Relaxed surfaces of Hf2ZrC3 (P-3m1)

Miller indices refer to the conventional cell with roughly a = 3.3 Å, c = 8.1 Å. A slab's termination, or an adsorbate's site, needn't be the most stable one. Unless it was free, the lattice is the bulk crystal's, which may come from another functional.

A (10-12) slab with OH added as an adsorbate (C24HHf16OZr8), relaxed in r2SCAN with the first 24 atoms held:
50
Lattice="6.5959 0 0 0 9.8953 0 0 0 22.0266" pbc="T T F"
C 1.649 1.647 6.291
C 4.947 1.647 6.291
C 1.649 4.922 6.264
C 4.947 4.922 6.264
Zr 0 6.605 6.326
Zr 3.298 6.605 6.326
C 1.649 8.278 6.285
C 4.947 8.278 6.285
Hf 0 0.011 6.372
Hf 3.298 0.011 6.372
Hf 0 3.284 6.358
Hf 3.298 3.284 6.358
C 0 0.002 8.598
C 3.298 0.002 8.598
Hf 1.649 1.643 8.622
Hf 4.947 1.643 8.622
C 0 3.278 8.582
C 3.298 3.278 8.582
Zr 1.649 4.951 8.609
Zr 4.947 4.951 8.609
C 0 6.62 8.589
C 3.298 6.62 8.589
Hf 1.649 8.254 8.614
Hf 4.947 8.254 8.614
C 1.649 1.623 10.943
C 4.948 1.634 10.925
Zr 3.302 3.298 10.921
Zr 6.591 3.297 10.921
C 1.649 4.977 10.95
C 4.947 4.964 10.933
Hf 0.019 6.626 10.928
Hf 3.277 6.628 10.929
C 1.651 8.246 10.875
C 4.947 8.247 10.939
Hf 0.019 9.872 10.935
Hf 3.278 9.871 10.936
Zr 4.946 1.632 13.199
Zr 1.649 1.652 13.214
C 0.012 3.325 13.246
C 3.29 3.325 13.245
Hf 1.648 4.959 13.177
Hf 4.947 4.974 13.165
C 3.322 6.578 13.22
C 6.571 6.575 13.213
Hf 4.948 8.238 13.167
C 3.328 9.894 13.22
C 6.572 9.89 13.22
Hf 1.647 8.237 13.483
O 1.645 8.245 15.442
H 2.191 8.035 16.195

A (10-12) slab with OH added as an adsorbate (C24HHf16OZr8), relaxed in r2SCAN with the first 24 atoms held:
50
Lattice="6.5959 0 0 0 9.8953 0 0 0 22.0266" pbc="T T F"
C 1.649 1.647 6.291
C 4.947 1.647 6.291
C 1.649 4.922 6.264
C 4.947 4.922 6.264
Zr 0 6.605 6.326
Zr 3.298 6.605 6.326
C 1.649 8.278 6.285
C 4.947 8.278 6.285
Hf 0 0.011 6.372
Hf 3.298 0.011 6.372
Hf 0 3.284 6.358
Hf 3.298 3.284 6.358
C 0 0.002 8.598
C 3.298 0.002 8.598
Hf 1.649 1.643 8.622
Hf 4.947 1.643 8.622
C 0 3.278 8.582
C 3.298 3.278 8.582
Zr 1.649 4.951 8.609
Zr 4.947 4.951 8.609
C 0 6.62 8.589
C 3.298 6.62 8.589
Hf 1.649 8.254 8.614
Hf 4.947 8.254 8.614
Hf 0.018 0.016 10.934
Hf 3.28 0.016 10.935
C 1.649 1.63 10.881
Zr 0.018 3.278 10.943
Zr 3.28 3.278 10.943
C 1.649 4.966 10.949
C 4.947 4.977 10.934
Hf 3.302 6.607 10.906
Hf 6.592 6.607 10.906
C 4.947 8.244 10.916
C 1.649 8.255 10.932
C 4.947 1.631 10.953
Zr 4.947 1.646 13.222
C 3.321 3.358 13.242
C 6.574 3.357 13.242
Hf 1.649 4.974 13.177
Hf 4.947 4.958 13.166
C 0.008 6.606 13.219
C 3.29 6.606 13.219
Hf 1.649 8.238 13.161
Hf 4.947 8.249 13.151
C 3.321 9.847 13.219
C 6.573 9.847 13.219
Zr 1.649 1.651 13.531
O 1.655 1.623 15.489
H 1.724 1.39 16.41

A (10-12) slab with OH added as an adsorbate (C24HHf16OZr8), relaxed in r2SCAN with the first 24 atoms held:
50
Lattice="6.5959 0 0 0 9.8953 0 0 0 22.0266" pbc="T T F"
C 1.649 1.647 6.291
C 4.947 1.647 6.291
C 1.649 4.922 6.264
C 4.947 4.922 6.264
Zr 0 6.605 6.326
Zr 3.298 6.605 6.326
C 1.649 8.278 6.285
C 4.947 8.278 6.285
Hf 0 0.011 6.372
Hf 3.298 0.011 6.372
Hf 0 3.284 6.358
Hf 3.298 3.284 6.358
C 0 0.002 8.598
C 3.298 0.002 8.598
Hf 1.649 1.643 8.622
Hf 4.947 1.643 8.622
C 0 3.278 8.582
C 3.298 3.278 8.582
Zr 1.649 4.951 8.609
Zr 4.947 4.951 8.609
C 0 6.62 8.589
C 3.298 6.62 8.589
Hf 1.649 8.254 8.614
Hf 4.947 8.254 8.614
Hf 0 0.014 10.931
Hf 3.298 0.018 10.94
C 1.649 1.63 10.949
C 4.947 1.63 10.949
Zr 0 3.278 10.936
Zr 3.298 3.277 10.947
C 1.658 4.975 10.931
C 4.938 4.975 10.931
Hf 0 6.606 10.887
Hf 3.298 6.606 10.898
C 1.658 8.246 10.915
C 4.938 8.247 10.915
Hf 1.646 8.229 13.14
Hf 4.949 8.229 13.14
C 0 9.726 13.139
C 0 3.459 13.151
Hf 1.644 4.975 13.157
Hf 4.952 4.975 13.157
C 0 6.6 13.209
C 3.298 6.603 13.21
C 3.298 3.309 13.279
C 3.298 9.893 13.264
Zr 1.605 1.657 13.361
Zr 4.991 1.657 13.361
O 0.001 1.634 14.986
H 6.595 0.738 15.345
